Relaxed structures: F-43m ZnS(100) on Fm-3m LiCl(100)

8 cells of ZnS(100) on 9 of LiCl(100), with [001] along [011]; the film is strained by +0.4% and +0.4% in the plane and −0.4% along its normal. The learned potential PET-MAD placed the film on the substrate, for up to three pairs of terminations. DFT then relaxed up to 6 Å on each side of the interface, with the rest of the substrate held and the rest of the film rigid, and the same atoms of each slab alone.

The interface (72 Cl, 72 Li, 56 S and 56 Zn atoms), relaxed in r2SCAN+rVV10:
256
Lattice="10.7818 0 0 0 10.7818 0 0 0 50.4" pbc="T T F"
Cl 0.003 3.591 6.527
Cl 3.597 3.591 6.527
Cl 7.191 3.591 6.527
Cl 0.003 7.185 6.527
Cl 3.597 7.185 6.527
Cl 7.191 7.185 6.527
Cl 0.003 10.779 6.527
Cl 3.597 10.779 6.527
Cl 7.191 10.779 6.527
Li 1.8 1.8 6.703
Li 5.394 1.8 6.703
Li 8.988 1.8 6.703
Li 1.8 5.394 6.703
Li 5.394 5.394 6.703
Li 8.988 5.394 6.703
Li 1.8 8.988 6.703
Li 5.394 8.988 6.703
Li 8.988 8.988 6.703
Li 0.009 0.006 9.068
Li 3.603 0.006 9.068
Li 7.197 0.006 9.068
Cl 1.797 1.795 9.134
Cl 5.391 1.795 9.134
Cl 8.985 1.795 9.134
Li 0.009 3.6 9.068
Li 3.603 3.6 9.068
Li 7.197 3.6 9.068
Cl 1.797 5.388 9.134
Cl 5.391 5.388 9.134
Cl 8.985 5.388 9.134
Li 0.009 7.194 9.068
Li 3.603 7.194 9.068
Li 7.197 7.194 9.068
Cl 1.797 8.982 9.134
Cl 5.391 8.982 9.134
Cl 8.985 8.982 9.134
Cl 0 0 11.652
Cl 3.594 0 11.652
Cl 7.188 0 11.652
Li 1.797 1.797 11.652
Li 5.391 1.797 11.652
Li 8.985 1.797 11.652
Cl 0 3.594 11.652
Cl 3.594 3.594 11.652
Cl 7.188 3.594 11.652
Li 1.797 5.391 11.652
Li 5.391 5.391 11.652
Li 8.985 5.391 11.652
Cl 0 7.188 11.652
Cl 3.594 7.188 11.652
Cl 7.188 7.188 11.652
Li 1.797 8.985 11.652
Li 5.391 8.985 11.652
Li 8.985 8.985 11.652
Li 0 0 14.194
Li 3.594 0 14.194
Li 7.188 0 14.194
Cl 1.797 1.797 14.194
Cl 5.391 1.797 14.194
Cl 8.985 1.797 14.194
Li 0 3.594 14.194
Li 3.594 3.594 14.194
Li 7.188 3.594 14.194
Cl 1.797 5.391 14.194
Cl 5.391 5.391 14.194
Cl 8.985 5.391 14.194
Li 0 7.188 14.194
Li 3.594 7.188 14.194
Li 7.188 7.188 14.194
Cl 1.797 8.985 14.194
Cl 5.391 8.985 14.194
Cl 8.985 8.985 14.194
Cl 0 0 16.735
Cl 3.594 0 16.735
Cl 7.188 0 16.735
Li 1.797 1.797 16.735
Li 5.391 1.797 16.735
Li 8.985 1.797 16.735
Cl 0 3.594 16.735
Cl 3.594 3.594 16.735
Cl 7.188 3.594 16.735
Li 1.797 5.391 16.735
Li 5.391 5.391 16.735
Li 8.985 5.391 16.735
Cl 0 7.188 16.735
Cl 3.594 7.188 16.735
Cl 7.188 7.188 16.735
Li 1.797 8.985 16.735
Li 5.391 8.985 16.735
Li 8.985 8.985 16.735
Li 0 0 19.276
Li 3.594 0 19.276
Li 7.188 0 19.276
Cl 1.797 1.797 19.276
Cl 5.391 1.797 19.276
Cl 8.985 1.797 19.276
Li 0 3.594 19.276
Li 3.594 3.594 19.276
Li 7.188 3.594 19.276
Cl 1.797 5.391 19.276
Cl 5.391 5.391 19.276
Cl 8.985 5.391 19.276
Li 0 7.188 19.276
Li 3.594 7.188 19.276
Li 7.188 7.188 19.276
Cl 1.797 8.985 19.276
Cl 5.391 8.985 19.276
Cl 8.985 8.985 19.276
Li 8.925 8.923 21.748
Cl 3.595 0.001 21.77
Li 1.799 1.796 21.753
Li 5.398 1.788 21.842
Li 8.98 1.81 21.841
Cl 0.003 3.594 21.769
Cl 3.643 3.643 21.772
Li 1.789 5.398 21.842
Li 8.972 5.405 21.833
Li 5.456 5.454 21.75
Li 1.811 8.98 21.841
Li 5.405 8.972 21.832
Cl 10.735 10.734 21.77
Cl 7.192 3.635 21.878
Cl 3.637 7.191 21.878
Cl 7.19 7.189 21.854
Cl 10.743 7.185 21.877
Cl 7.187 10.741 21.878
Li 0.086 0.084 24.132
Li 3.508 3.506 24.134
Cl 1.798 1.796 24.201
Li 3.477 0.12 24.275
Cl 9.031 1.743 24.311
Cl 5.348 1.852 24.314
Li 0.122 3.474 24.266
Cl 1.855 5.347 24.314
Cl 1.747 9.03 24.311
Li 7.201 0.112 24.405
Li 7.181 3.482 24.417
Li 0.116 7.198 24.408
Li 3.485 7.179 24.414
Cl 9.191 5.186 24.549
Cl 5.19 9.186 24.548
Cl 5.496 5.487 24.758
Cl 8.901 8.892 24.763
Li 7.209 7.185 25.815
Zn 4.629 9.766 26.948
Zn 9.784 4.611 26.952
Zn 4.738 4.719 27.007
Zn 9.679 9.661 27.013
S 3.129 0.487 27.379
S 0.506 3.111 27.38
S 8.375 0.531 27.535
S 6.046 3.069 27.529
S 3.088 6.026 27.53
S 0.549 8.355 27.533
S 8.362 6.039 27.736
S 6.058 8.343 27.732
Zn 4.524 1.788 28.795
Zn 9.898 1.809 28.799
Zn 1.808 4.503 28.796
Zn 1.829 9.876 28.798
Zn 7.175 4.462 29.017
Zn 4.483 7.155 29.016
Zn 9.938 7.225 29.019
Zn 7.245 9.917 29.017
S 0.484 0.464 30.162
S 3.154 3.134 30.159
S 5.825 0.475 30.254
S 8.594 3.123 30.255
S 0.495 5.804 30.255
S 5.832 5.812 30.339
S 3.144 8.574 30.254
S 8.586 8.566 30.34
Zn 1.82 1.799 31.543
Zn 7.21 1.798 31.579
Zn 4.459 4.439 31.589
Zn 9.909 4.49 31.591
Zn 1.819 7.189 31.579
Zn 7.21 7.189 31.605
Zn 4.511 9.889 31.591
Zn 9.96 9.94 31.59
S 3.167 0.451 32.922
S 8.558 0.451 32.922
S 0.471 3.146 32.922
S 5.862 3.146 32.922
S 3.167 5.842 32.922
S 8.558 5.842 32.922
S 0.471 8.537 32.922
S 5.862 8.537 32.922
Zn 4.514 1.798 34.259
Zn 9.905 1.798 34.259
Zn 1.819 4.494 34.259
Zn 7.21 4.494 34.259
Zn 4.514 7.189 34.259
Zn 9.905 7.189 34.259
Zn 1.819 9.885 34.259
Zn 7.21 9.885 34.259
S 0.471 0.451 35.596
S 5.862 0.451 35.596
S 3.167 3.146 35.596
S 8.558 3.146 35.596
S 0.471 5.842 35.596
S 5.862 5.842 35.596
S 3.167 8.537 35.596
S 8.558 8.537 35.596
Zn 1.819 1.798 36.934
Zn 7.21 1.798 36.934
Zn 4.514 4.494 36.934
Zn 9.905 4.494 36.934
Zn 1.819 7.189 36.934
Zn 7.21 7.189 36.934
Zn 4.514 9.885 36.934
Zn 9.905 9.885 36.934
S 3.167 0.451 38.271
S 8.558 0.451 38.271
S 0.471 3.146 38.271
S 5.862 3.146 38.271
S 3.167 5.842 38.271
S 8.558 5.842 38.271
S 0.471 8.537 38.271
S 5.862 8.537 38.271
Zn 4.514 1.799 39.608
Zn 9.905 1.799 39.608
Zn 1.818 4.495 39.586
Zn 7.209 4.495 39.586
Zn 4.514 7.19 39.608
Zn 9.905 7.19 39.608
Zn 1.818 9.886 39.586
Zn 7.209 9.886 39.586
S 0.481 0.44 40.941
S 5.872 0.44 40.941
S 3.154 3.159 40.94
S 8.544 3.159 40.94
S 0.481 5.83 40.941
S 5.872 5.83 40.941
S 3.154 8.549 40.94
S 8.544 8.549 40.94
Zn 1.815 1.802 42.287
Zn 7.206 1.802 42.287
Zn 4.51 4.496 42.288
Zn 9.901 4.496 42.288
Zn 1.815 7.192 42.287
Zn 7.206 7.192 42.287
Zn 4.51 9.887 42.288
Zn 9.901 9.887 42.288
S 3.308 0.599 43.67
S 8.699 0.599 43.67
S 0.325 3.005 43.67
S 5.716 3.005 43.67
S 3.308 5.99 43.67
S 8.699 5.99 43.67
S 0.325 8.396 43.67
S 5.716 8.396 43.67
Zn 1.818 4.497 43.865
Zn 7.208 4.497 43.865
Zn 1.818 9.888 43.865
Zn 7.208 9.888 43.865

The strained slab of F-43m ZnS(100) alone (56 S and 56 Zn atoms), relaxed in r2SCAN+rVV10:
112
Lattice="10.7818 0 0 0 10.7818 0 0 0 30.24" pbc="T T F"
Zn 4.513 4.493 6.853
Zn 9.904 4.492 6.852
Zn 4.513 9.883 6.852
Zn 9.904 9.883 6.852
S 3.023 0.596 7.046
S 8.415 0.595 7.045
S 0.616 3 7.042
S 6.007 3.001 7.043
S 3.023 5.987 7.046
S 8.415 5.987 7.045
S 0.616 8.391 7.043
S 6.007 8.391 7.043
Zn 4.518 1.796 8.425
Zn 9.909 1.796 8.425
Zn 1.82 4.491 8.423
Zn 7.212 4.492 8.423
Zn 4.518 7.186 8.425
Zn 9.909 7.187 8.425
Zn 1.82 9.882 8.423
Zn 7.212 9.883 8.423
S 0.463 0.438 9.777
S 5.854 0.438 9.777
S 3.179 3.155 9.776
S 8.57 3.155 9.776
S 0.463 5.829 9.777
S 5.853 5.829 9.777
S 3.179 8.546 9.776
S 8.57 8.546 9.776
Zn 1.821 1.796 11.1
Zn 7.212 1.796 11.1
Zn 4.516 4.491 11.121
Zn 9.907 4.491 11.121
Zn 1.821 7.187 11.1
Zn 7.212 7.187 11.1
Zn 4.516 9.882 11.121
Zn 9.907 9.882 11.121
S 3.167 0.447 12.445
S 8.558 0.447 12.445
S 0.471 3.143 12.445
S 5.862 3.143 12.445
S 3.167 5.838 12.445
S 8.558 5.838 12.445
S 0.471 8.534 12.445
S 5.862 8.534 12.445
Zn 4.515 1.795 13.782
Zn 9.905 1.795 13.782
Zn 1.819 4.49 13.782
Zn 7.21 4.49 13.782
Zn 4.515 7.186 13.782
Zn 9.905 7.186 13.782
Zn 1.819 9.881 13.782
Zn 7.21 9.881 13.782
S 0.471 0.447 15.119
S 5.862 0.447 15.119
S 3.167 3.143 15.119
S 8.558 3.143 15.119
S 0.471 5.838 15.119
S 5.862 5.838 15.119
S 3.167 8.534 15.119
S 8.558 8.534 15.119
Zn 1.819 1.795 16.456
Zn 7.21 1.795 16.456
Zn 4.515 4.49 16.456
Zn 9.905 4.49 16.456
Zn 1.819 7.186 16.456
Zn 7.21 7.186 16.456
Zn 4.515 9.881 16.456
Zn 9.905 9.881 16.456
S 3.167 0.447 17.794
S 8.558 0.447 17.794
S 0.471 3.143 17.794
S 5.862 3.143 17.794
S 3.167 5.838 17.794
S 8.558 5.838 17.794
S 0.471 8.534 17.794
S 5.862 8.534 17.794
Zn 4.514 1.795 19.131
Zn 9.905 1.795 19.131
Zn 1.818 4.492 19.109
Zn 7.209 4.492 19.109
Zn 4.514 7.186 19.131
Zn 9.905 7.186 19.131
Zn 1.818 9.883 19.109
Zn 7.209 9.883 19.109
S 0.481 0.436 20.464
S 5.872 0.436 20.464
S 3.154 3.155 20.463
S 8.545 3.155 20.463
S 0.481 5.827 20.464
S 5.872 5.827 20.464
S 3.154 8.546 20.463
S 8.545 8.546 20.463
Zn 1.815 1.798 21.81
Zn 7.206 1.798 21.81
Zn 4.51 4.493 21.811
Zn 9.901 4.493 21.811
Zn 1.815 7.189 21.81
Zn 7.206 7.189 21.81
Zn 4.51 9.884 21.811
Zn 9.901 9.884 21.811
S 3.309 0.595 23.193
S 8.699 0.595 23.193
S 0.325 3.002 23.192
S 5.716 3.002 23.192
S 3.309 5.986 23.193
S 8.699 5.986 23.193
S 0.325 8.393 23.192
S 5.716 8.393 23.192
Zn 1.818 4.494 23.388
Zn 7.208 4.494 23.388
Zn 1.818 9.885 23.388
Zn 7.208 9.885 23.388

The interface (72 Cl, 72 Li, 56 S and 56 Zn atoms), relaxed in r2SCAN+rVV10:
256
Lattice="10.7818 0 0 0 10.7818 0 0 0 53.76" pbc="T T F"
Cl 0.003 3.591 6.876
Cl 3.597 3.591 6.876
Cl 7.191 3.591 6.876
Cl 0.003 7.185 6.876
Cl 3.597 7.185 6.876
Cl 7.191 7.185 6.876
Cl 0.003 10.779 6.876
Cl 3.597 10.779 6.876
Cl 7.191 10.779 6.876
Li 1.8 1.8 7.052
Li 5.394 1.8 7.052
Li 8.988 1.8 7.052
Li 1.8 5.394 7.052
Li 5.394 5.394 7.052
Li 8.988 5.394 7.052
Li 1.8 8.988 7.052
Li 5.394 8.988 7.052
Li 8.988 8.988 7.052
Li 0.009 0.006 9.416
Li 3.603 0.006 9.416
Li 7.197 0.006 9.416
Li 0.009 3.6 9.416
Li 3.603 3.6 9.416
Li 7.197 3.6 9.416
Li 0.009 7.194 9.416
Li 3.603 7.194 9.416
Li 7.197 7.194 9.416
Cl 1.797 1.795 9.482
Cl 5.391 1.795 9.482
Cl 8.985 1.795 9.482
Cl 1.797 5.388 9.482
Cl 5.391 5.388 9.482
Cl 8.985 5.388 9.482
Cl 1.797 8.982 9.482
Cl 5.391 8.982 9.482
Cl 8.985 8.982 9.482
Cl 0 0 12.001
Cl 3.594 0 12.001
Cl 7.188 0 12.001
Li 1.797 1.797 12.001
Li 5.391 1.797 12.001
Li 8.985 1.797 12.001
Cl 0 3.594 12.001
Cl 3.594 3.594 12.001
Cl 7.188 3.594 12.001
Li 1.797 5.391 12.001
Li 5.391 5.391 12.001
Li 8.985 5.391 12.001
Cl 0 7.188 12.001
Cl 3.594 7.188 12.001
Cl 7.188 7.188 12.001
Li 1.797 8.985 12.001
Li 5.391 8.985 12.001
Li 8.985 8.985 12.001
Li 0 0 14.542
Li 3.594 0 14.542
Li 7.188 0 14.542
Cl 1.797 1.797 14.542
Cl 5.391 1.797 14.542
Cl 8.985 1.797 14.542
Li 0 3.594 14.542
Li 3.594 3.594 14.542
Li 7.188 3.594 14.542
Cl 1.797 5.391 14.542
Cl 5.391 5.391 14.542
Cl 8.985 5.391 14.542
Li 0 7.188 14.542
Li 3.594 7.188 14.542
Li 7.188 7.188 14.542
Cl 1.797 8.985 14.542
Cl 5.391 8.985 14.542
Cl 8.985 8.985 14.542
Cl 0 0 17.084
Cl 3.594 0 17.084
Cl 7.188 0 17.084
Li 1.797 1.797 17.084
Li 5.391 1.797 17.084
Li 8.985 1.797 17.084
Cl 0 3.594 17.084
Cl 3.594 3.594 17.084
Cl 7.188 3.594 17.084
Li 1.797 5.391 17.084
Li 5.391 5.391 17.084
Li 8.985 5.391 17.084
Cl 0 7.188 17.084
Cl 3.594 7.188 17.084
Cl 7.188 7.188 17.084
Li 1.797 8.985 17.084
Li 5.391 8.985 17.084
Li 8.985 8.985 17.084
Li 0 0 19.625
Li 3.594 0 19.625
Li 7.188 0 19.625
Cl 1.797 1.797 19.625
Cl 5.391 1.797 19.625
Cl 8.985 1.797 19.625
Li 0 3.594 19.625
Li 3.594 3.594 19.625
Li 7.188 3.594 19.625
Cl 1.797 5.391 19.625
Cl 5.391 5.391 19.625
Cl 8.985 5.391 19.625
Li 0 7.188 19.625
Li 3.594 7.188 19.625
Li 7.188 7.188 19.625
Cl 1.797 8.985 19.625
Cl 5.391 8.985 19.625
Cl 8.985 8.985 19.625
Cl 3.613 0.015 22.125
Cl 10.771 0.014 22.111
Cl 3.61 7.174 22.126
Cl 10.768 7.17 22.118
Li 1.799 8.985 22.136
Cl 7.183 0.008 22.169
Li 1.797 1.798 22.199
Li 5.401 1.808 22.233
Li 8.979 1.803 22.234
Cl 3.604 3.592 22.177
Cl 7.188 3.595 22.217
Cl 10.776 3.597 22.167
Li 1.802 5.391 22.203
Li 5.398 5.384 22.241
Li 8.976 5.382 22.23
Cl 7.189 7.179 22.173
Li 5.393 8.982 22.206
Li 8.986 8.987 22.194
Li 0.006 7.194 24.53
Li 0.009 10.773 24.529
Li 3.588 10.775 24.542
Li 0.01 3.596 24.614
Li 3.584 3.588 24.637
Li 3.584 7.198 24.557
Li 7.194 7.197 24.627
Cl 1.79 8.985 24.561
Li 7.187 10.772 24.621
Cl 1.791 1.765 24.715
Cl 1.798 5.42 24.723
Cl 5.365 8.983 24.734
Cl 9.018 8.99 24.7
Cl 5.378 1.78 24.836
Cl 9.01 1.773 24.791
Li 7.192 3.595 24.752
Cl 5.373 5.411 24.82
Cl 9.005 5.408 24.825
S 1.968 3.541 27.779
S 7.338 3.538 27.751
S 1.98 8.919 27.818
S 7.334 8.923 27.78
Zn 0.956 2.501 29.391
Zn 6.317 2.497 29.359
Zn 2.983 4.564 29.398
Zn 8.382 4.561 29.356
Zn 0.953 7.904 29.432
Zn 6.317 7.902 29.4
Zn 2.989 9.938 29.442
Zn 8.379 9.93 29.392
S 7.353 0.838 30.635
S 4.662 3.528 30.643
S 10.046 3.531 30.631
S 7.356 6.221 30.639
S 1.962 0.841 30.669
S 1.966 6.221 30.674
S 4.665 8.918 30.681
S 10.045 8.922 30.664
Zn 3.335 2.173 32.006
Zn 8.716 2.169 31.988
Zn 0.587 4.885 32.001
Zn 5.994 4.89 31.993
Zn 8.713 7.548 32.002
Zn 3.33 7.551 32.02
Zn 0.591 10.291 32.011
Zn 6 10.296 32.006
S 4.66 0.837 33.349
S 10.042 0.842 33.347
S 1.962 3.531 33.327
S 7.356 3.529 33.324
S 4.667 6.217 33.349
S 10.048 6.224 33.347
S 1.96 8.923 33.33
S 7.356 8.921 33.327
Zn 0.616 2.183 34.673
Zn 6.006 2.183 34.673
Zn 3.311 4.878 34.673
Zn 8.702 4.878 34.673
Zn 0.616 7.574 34.673
Zn 6.006 7.574 34.673
Zn 3.311 10.269 34.673
Zn 8.702 10.269 34.673
S 1.963 0.835 36.011
S 7.354 0.835 36.011
S 4.659 3.53 36.011
S 10.05 3.53 36.011
S 1.963 6.226 36.011
S 7.354 6.226 36.011
S 4.659 8.921 36.011
S 10.05 8.921 36.011
Zn 3.311 2.183 37.348
Zn 8.702 2.183 37.348
Zn 0.616 4.878 37.348
Zn 6.006 4.878 37.348
Zn 3.311 7.574 37.348
Zn 8.702 7.574 37.348
Zn 0.616 10.269 37.348
Zn 6.006 10.269 37.348
S 4.659 0.835 38.685
S 10.05 0.835 38.685
S 1.963 3.53 38.685
S 7.354 3.53 38.685
S 4.659 6.226 38.685
S 10.05 6.226 38.685
S 1.963 8.921 38.685
S 7.354 8.921 38.685
Zn 0.616 2.183 40.022
Zn 6.006 2.183 40.022
Zn 3.311 4.878 40.022
Zn 8.702 4.878 40.022
Zn 0.616 7.574 40.022
Zn 6.006 7.574 40.022
Zn 3.311 10.269 40.022
Zn 8.702 10.269 40.022
S 1.963 0.835 41.342
S 7.354 0.835 41.342
S 1.963 6.226 41.342
S 7.354 6.226 41.342
S 4.658 3.53 41.371
S 10.049 3.53 41.371
S 4.658 8.921 41.371
S 10.049 8.921 41.371
Zn 3.29 2.166 42.693
Zn 8.681 2.166 42.693
Zn 0.631 4.898 42.692
Zn 6.022 4.898 42.692
Zn 3.29 7.557 42.693
Zn 8.681 7.557 42.693
Zn 0.631 10.289 42.692
Zn 6.022 10.289 42.692
S 4.659 0.838 44.041
S 10.05 0.838 44.041
S 1.961 3.533 44.041
S 7.352 3.533 44.041
S 4.659 6.229 44.041
S 10.05 6.229 44.041
S 1.961 8.924 44.041
S 7.352 8.924 44.041
Zn 0.293 2.509 45.297
Zn 5.684 2.509 45.297
Zn 3.631 4.563 45.294
Zn 9.021 4.563 45.294
Zn 0.293 7.9 45.297
Zn 5.684 7.9 45.297
Zn 3.631 9.954 45.294
Zn 9.021 9.954 45.294
S 4.65 3.531 46.902
S 10.041 3.531 46.902
S 4.65 8.922 46.902
S 10.041 8.922 46.902

The strained slab of F-43m ZnS(100) alone (56 S and 56 Zn atoms), relaxed in r2SCAN+rVV10:
112
Lattice="10.7818 0 0 0 10.7818 0 0 0 33.6" pbc="T T F"
S 1.962 3.532 7.229
S 7.353 3.533 7.23
S 1.962 8.923 7.23
S 7.354 8.924 7.229
Zn 0.946 2.509 8.847
Zn 6.337 2.51 8.848
Zn 2.984 4.547 8.848
Zn 8.376 4.548 8.849
Zn 0.947 7.9 8.848
Zn 6.338 7.901 8.847
Zn 2.985 9.938 8.85
Zn 8.376 9.939 8.848
S 1.964 0.834 10.111
S 7.356 0.834 10.11
S 4.66 3.529 10.111
S 10.051 3.527 10.11
S 1.965 6.224 10.111
S 7.355 6.225 10.111
S 4.661 8.918 10.111
S 10.051 8.919 10.11
Zn 3.331 2.162 11.458
Zn 8.722 2.162 11.459
Zn 0.597 4.895 11.458
Zn 5.989 4.895 11.458
Zn 3.331 7.553 11.459
Zn 8.722 7.553 11.459
Zn 0.598 10.286 11.458
Zn 5.989 10.286 11.458
S 4.659 0.832 12.803
S 10.05 0.832 12.804
S 1.963 3.528 12.779
S 7.354 3.528 12.78
S 4.659 6.223 12.803
S 10.05 6.223 12.804
S 1.963 8.919 12.78
S 7.354 8.919 12.78
Zn 0.616 2.18 14.125
Zn 6.006 2.18 14.125
Zn 3.311 4.875 14.125
Zn 8.702 4.875 14.125
Zn 0.616 7.571 14.125
Zn 6.006 7.571 14.125
Zn 3.311 10.266 14.125
Zn 8.702 10.266 14.125
S 1.963 0.832 15.462
S 7.354 0.832 15.462
S 4.659 3.527 15.462
S 10.05 3.527 15.462
S 1.963 6.223 15.462
S 7.354 6.223 15.462
S 4.659 8.918 15.462
S 10.05 8.918 15.462
Zn 3.311 2.18 16.8
Zn 8.702 2.18 16.8
Zn 0.616 4.875 16.8
Zn 6.006 4.875 16.8
Zn 3.311 7.571 16.8
Zn 8.702 7.571 16.8
Zn 0.616 10.266 16.8
Zn 6.006 10.266 16.8
S 4.659 0.832 18.137
S 10.05 0.832 18.137
S 1.963 3.527 18.137
S 7.354 3.527 18.137
S 4.659 6.223 18.137
S 10.05 6.223 18.137
S 1.963 8.918 18.137
S 7.354 8.918 18.137
Zn 0.616 2.18 19.474
Zn 6.006 2.18 19.474
Zn 3.311 4.875 19.474
Zn 8.702 4.875 19.474
Zn 0.616 7.571 19.474
Zn 6.006 7.571 19.474
Zn 3.311 10.266 19.474
Zn 8.702 10.266 19.474
S 1.963 0.832 20.794
S 7.354 0.832 20.794
S 4.659 3.527 20.823
S 10.049 3.527 20.823
S 1.963 6.223 20.794
S 7.354 6.223 20.794
S 4.659 8.918 20.823
S 10.049 8.918 20.823
Zn 3.29 2.163 22.145
Zn 8.681 2.163 22.145
Zn 0.631 4.895 22.143
Zn 6.022 4.895 22.143
Zn 3.29 7.554 22.145
Zn 8.681 7.554 22.145
Zn 0.631 10.286 22.143
Zn 6.022 10.286 22.143
S 4.659 0.835 23.493
S 10.05 0.835 23.493
S 1.961 3.53 23.493
S 7.352 3.53 23.493
S 4.659 6.226 23.493
S 10.05 6.226 23.493
S 1.961 8.921 23.493
S 7.352 8.921 23.493
Zn 0.293 2.506 24.749
Zn 5.684 2.506 24.749
Zn 3.631 4.56 24.746
Zn 9.021 4.56 24.746
Zn 0.293 7.897 24.749
Zn 5.684 7.897 24.749
Zn 3.631 9.951 24.746
Zn 9.021 9.951 24.746
S 4.651 3.528 26.354
S 10.041 3.528 26.354
S 4.651 8.919 26.354
S 10.041 8.919 26.354
